Relaxed structures: Cu(001) on V-ended V2AlC(0001) (211 MAX structure)

The metal film is strained to fit the substrate, and the learned potential PET-MAD placed it. DFT then relaxed the substrate's upper half and the film's two nearest planes, with the rest of the film rigid.

The substrate's slab alone (14 Al, 14 C and 28 V atoms), relaxed in r2SCAN+rVV10:
56
Lattice="0 4.9883 0 -10.0799 -2.4941 0 0 0 29.5314" pbc="T T F"
Al -7.199 -0.833 5.5
Al -4.319 -0.833 5.5
Al -8.639 1.662 5.5
Al -5.759 1.662 5.5
Al -2.879 1.662 5.5
Al 0.001 1.662 5.5
Al -1.439 4.156 5.5
V -8.64 -1.663 7.651
V -7.2 0.831 7.651
V -4.32 0.832 7.651
V -1.44 0.832 7.651
V -5.76 3.326 7.651
V -2.88 3.326 7.651
V 0 3.326 7.651
C -8.64 0 8.779
C -5.76 0 8.779
C -2.88 0 8.779
C 0 0 8.779
C -7.2 2.494 8.779
C -4.32 2.494 8.779
C -1.44 2.494 8.779
V -7.2 -0.831 9.905
V -4.32 -0.831 9.905
V -8.64 1.663 9.905
V -5.76 1.663 9.905
V -2.88 1.663 9.905
V 0 1.663 9.905
V -1.44 4.157 9.905
Al -8.64 -1.663 12.056
Al -7.2 0.831 12.056
Al -4.32 0.831 12.056
Al -1.44 0.831 12.056
Al -5.76 3.325 12.056
Al -2.88 3.325 12.056
Al 0 3.325 12.056
V -7.202 -0.833 14.214
V -4.322 -0.833 14.214
V -8.642 1.661 14.214
V -5.762 1.661 14.214
V -2.882 1.661 14.214
V -0.002 1.661 14.214
V -1.442 4.155 14.214
C -8.642 -0.002 15.363
C -5.762 -0.002 15.363
C -2.882 -0.002 15.363
C -7.202 2.492 15.363
C -4.322 2.492 15.363
C -1.442 2.492 15.363
C -0.002 4.986 15.363
V -8.642 -1.665 16.409
V -7.202 0.829 16.409
V -4.322 0.829 16.409
V -1.442 0.829 16.409
V -5.762 3.323 16.409
V -2.882 3.323 16.409
V -0.002 3.323 16.409

The strained film alone (32 Cu atoms), relaxed in r2SCAN+rVV10:
32
Lattice="0 4.9883 0 -10.0799 -2.4941 0 0 0 29.5314" pbc="T T F"
Cu -7.939 -1.962 18.674
Cu -7.939 0.532 18.674
Cu -5.419 0.532 18.674
Cu -2.899 0.532 18.674
Cu -0.379 0.532 18.674
Cu -5.419 3.026 18.674
Cu -2.899 3.026 18.674
Cu -0.379 3.026 18.674
Cu -9.2 -0.715 20.425
Cu -6.68 -0.715 20.425
Cu -4.16 -0.715 20.425
Cu -9.2 1.779 20.425
Cu -6.68 1.779 20.425
Cu -4.16 1.779 20.425
Cu -1.64 1.779 20.425
Cu -1.64 4.273 20.425
Cu -7.94 -1.961 22.25
Cu -7.94 0.533 22.25
Cu -5.421 0.533 22.25
Cu -2.901 0.533 22.25
Cu -0.381 0.533 22.25
Cu -5.421 3.027 22.25
Cu -2.901 3.027 22.25
Cu -0.381 3.027 22.25
Cu -9.2 -0.714 24.031
Cu -6.681 -0.714 24.031
Cu -4.16 -0.714 24.031
Cu -9.201 1.78 24.031
Cu -6.681 1.78 24.031
Cu -4.16 1.78 24.031
Cu -1.641 1.78 24.031
Cu -1.641 4.274 24.031
